Relaxed surfaces of Ca2GeO4 (Pbam)

Miller indices refer to the conventional cell with roughly a = 5.6 Å, b = 9.6 Å, c = 3.1 Å. A slab's termination, or an adsorbate's site, needn't be the most stable one. Unless it was free, the lattice is the bulk crystal's, which may come from another functional.

A (111) slab (16 Ca, 8 Ge and 32 O atoms), relaxed in r2SCAN+rVV10 with the first 26 atoms held:
56
Lattice="6.4592 0 0 1.501 9.6752 0 0 0 24.6347" pbc="T T F"
O 6.074 1.389 10.209
Ca 7.059 6.203 10.336
O 6.022 8.429 10.396
Ca 3.836 1.247 10.736
O 4.82 6.037 10.856
Ge 6.687 2.915 11.009
Ge 4.208 7.752 11.009
O 3.595 9.467 11.162
Ca 3.079 4.582 11.281
O 2.393 7.076 11.621
Ca 7.816 9.302 11.681
O 0.84 4.44 11.808
O 4.872 3.152 11.89
O 0.541 1.908 12.745
O 4.573 0.62 12.827
Ca 5.558 5.433 12.954
O 4.521 7.659 13.013
Ca 2.335 0.478 13.353
O 3.319 5.268 13.473
Ge 5.186 2.145 13.626
Ge 2.707 6.983 13.626
O 2.094 8.698 13.779
Ca 1.577 3.812 13.899
O 7.351 6.306 14.239
Ca 6.315 8.532 14.299
O 5.798 3.671 14.425
O 1.133 2.393 7.545
Ca 2.073 7.18 7.712
Ca 5.401 1.994 8.025
O 6.26 6.903 8.048
O 7.606 9.143 8.057
O 3.69 3.362 8.237
O 3.653 0.435 8.349
Ge 1.925 3.512 8.623
Ge 5.945 8.578 8.585
Ca 4.676 5.334 8.665
Ca 1.472 0.466 8.926
O 2.225 5.298 8.934
O 3.796 7.769 9.078
O 6.405 3.944 9.413
O 2.038 2.642 10.278
O 3.375 2.418 14.357
O 5.467 1.115 15.222
O 3.118 6.966 15.557
Ca 3.942 4.594 15.709
O 4.689 9.437 15.7
Ge 3.488 1.547 16.012
Ge 0.969 6.157 16.05
Ca 2.238 9.401 15.969
O 1.76 4.624 16.285
O 1.723 1.698 16.398
Ca 6.472 3.066 16.61
O 5.767 5.592 16.577
O 7.113 7.832 16.587
Ca 4.841 7.555 16.923
O 4.28 2.667 17.09

A (011) slab (16 Ca, 8 Ge and 32 O atoms), relaxed in r2SCAN+rVV10 with the first 22 atoms held:
56
Lattice="5.6591 0 0 0 9.7909 0 0 0 26.4265" pbc="T T F"
Ge 2.83 2.915 10.999
O 1.214 8.262 11.151
O 3.528 4.516 11.536
Ca 3.262 9.4 11.532
Ca 0.432 0.831 11.942
O 0.699 5.714 11.938
O 4.044 1.968 12.324
Ge 0 7.315 12.475
O 1.615 2.871 12.627
Ca 5.227 4.009 13.008
O 4.96 8.916 13.012
O 2.131 0.324 13.414
Ca 2.397 5.231 13.418
O 4.445 6.369 13.8
Ge 2.83 1.925 13.951
O 1.214 7.272 14.103
O 3.528 3.526 14.488
Ca 3.262 8.409 14.484
O 0.699 4.724 14.89
Ca 0.432 9.631 14.894
O 4.044 0.978 15.276
Ge 0 6.325 15.427
O 2.188 2.496 7.37
Ca 2.309 7.388 7.508
O 3.295 5.396 8.162
O 4.111 8.302 8.279
O 1.191 9.32 8.288
Ge 2.769 3.768 8.376
Ca 3.194 0.557 8.485
Ca 0.476 1.77 8.848
O 0.73 6.782 8.923
O 4.102 2.982 9.343
Ge 5.601 8.387 9.391
O 1.564 3.853 9.745
Ca 5.172 5.204 9.907
O 4.948 0.227 10.031
O 2.14 1.363 10.371
Ca 2.362 6.347 10.47
O 4.429 7.323 10.932
O 1.6 1.917 15.495
Ca 5.192 2.893 15.957
O 4.97 7.877 16.055
O 2.118 9.013 16.396
Ca 2.343 4.036 16.519
O 4.394 5.387 16.682
Ge 2.772 0.853 17.035
O 1.272 6.258 17.084
O 3.56 2.458 17.504
Ca 3.306 7.47 17.578
Ca 0.365 8.683 17.942
O 1.282 0.938 18.147
Ge 5.598 5.472 18.051
O 4.021 9.711 18.139
O 0.465 3.844 18.264
Ca 5.139 1.852 18.919
O 5.017 6.744 19.057

A (111) slab (24 Ca, 12 Ge and 48 O atoms), relaxed in r2SCAN+rVV10 with the first 30 atoms held:
84
Lattice="6.4592 0 0 1.501 9.6752 0 0 0 29.8695" pbc="T T F"
O 4.872 3.152 11.89
O 0.541 1.908 12.745
O 4.573 0.62 12.827
Ca 5.558 5.433 12.954
O 4.521 7.659 13.013
Ca 2.335 0.478 13.353
O 3.319 5.268 13.473
Ge 5.186 2.145 13.626
Ge 2.707 6.983 13.626
O 2.094 8.698 13.779
Ca 1.577 3.812 13.899
O 7.351 6.306 14.239
Ca 6.315 8.532 14.299
O 5.798 3.671 14.425
O 3.371 2.383 14.507
O 5.499 1.139 15.362
O 4.573 9.526 15.444
Ca 4.057 4.664 15.571
O 3.02 6.89 15.631
Ca 2.335 9.384 15.971
O 1.818 4.498 16.09
Ge 3.685 1.376 16.243
Ge 1.206 6.214 16.243
O 7.053 7.929 16.396
Ca 6.536 3.043 16.516
O 5.85 5.537 16.856
Ca 4.814 7.763 16.916
O 4.297 2.901 17.043
O 1.87 1.613 17.125
O 3.998 0.369 17.98
O 3.952 3.782 7.314
O 1.257 2.569 7.415
Ca 2.143 7.196 7.505
O 7.889 9.318 7.682
Ca 5.556 2.3 7.886
O 6.369 7.094 7.945
Ge 2.446 3.545 8.195
O 3.867 0.516 8.28
Ca 4.712 5.602 8.502
Ge 6.39 8.801 8.48
Ca 1.65 0.58 8.803
O 2.282 5.254 8.772
O 3.538 7.733 9.135
O 5.977 4.048 9.494
O 2.699 2.728 9.771
O 6.311 1.507 10.096
Ca 7.12 6.21 10.193
O 6.487 8.552 10.231
Ca 4.029 1.156 10.633
O 4.876 6.162 10.813
Ge 6.444 3.078 10.954
Ge 3.942 7.69 10.954
Ca 3.166 4.551 11.131
O 3.738 9.477 11.091
O 0.946 4.402 11.713
O 2.336 7.047 11.652
Ca 1.501 9.446 11.667
Ca 2.411 3.751 18.203
O 1.576 6.15 18.217
O 2.966 8.795 18.156
Ca 7.205 8.646 18.739
O 6.633 3.72 18.778
Ge 2.426 0.443 18.916
Ge 6.43 5.507 18.915
O 5.495 7.034 19.056
Ca 4.842 2.366 19.237
O 3.884 4.644 19.638
Ca 3.252 6.987 19.676
O 2.559 2.014 19.773
O 6.171 0.794 20.099
O 4.394 9.149 20.376
O 6.833 5.463 20.735
Ca 0.761 2.942 21.066
O 1.63 7.943 21.097
Ge 3.981 4.396 21.39
Ca 5.66 7.594 21.367
O 5.004 3.005 21.59
Ge 7.926 9.652 21.675
O 4.002 6.103 21.925
Ca 3.315 1.221 21.983
O 2.482 3.879 22.187
Ca 1.769 6 22.365
O 1.154 0.952 22.454
O 6.419 9.415 22.556
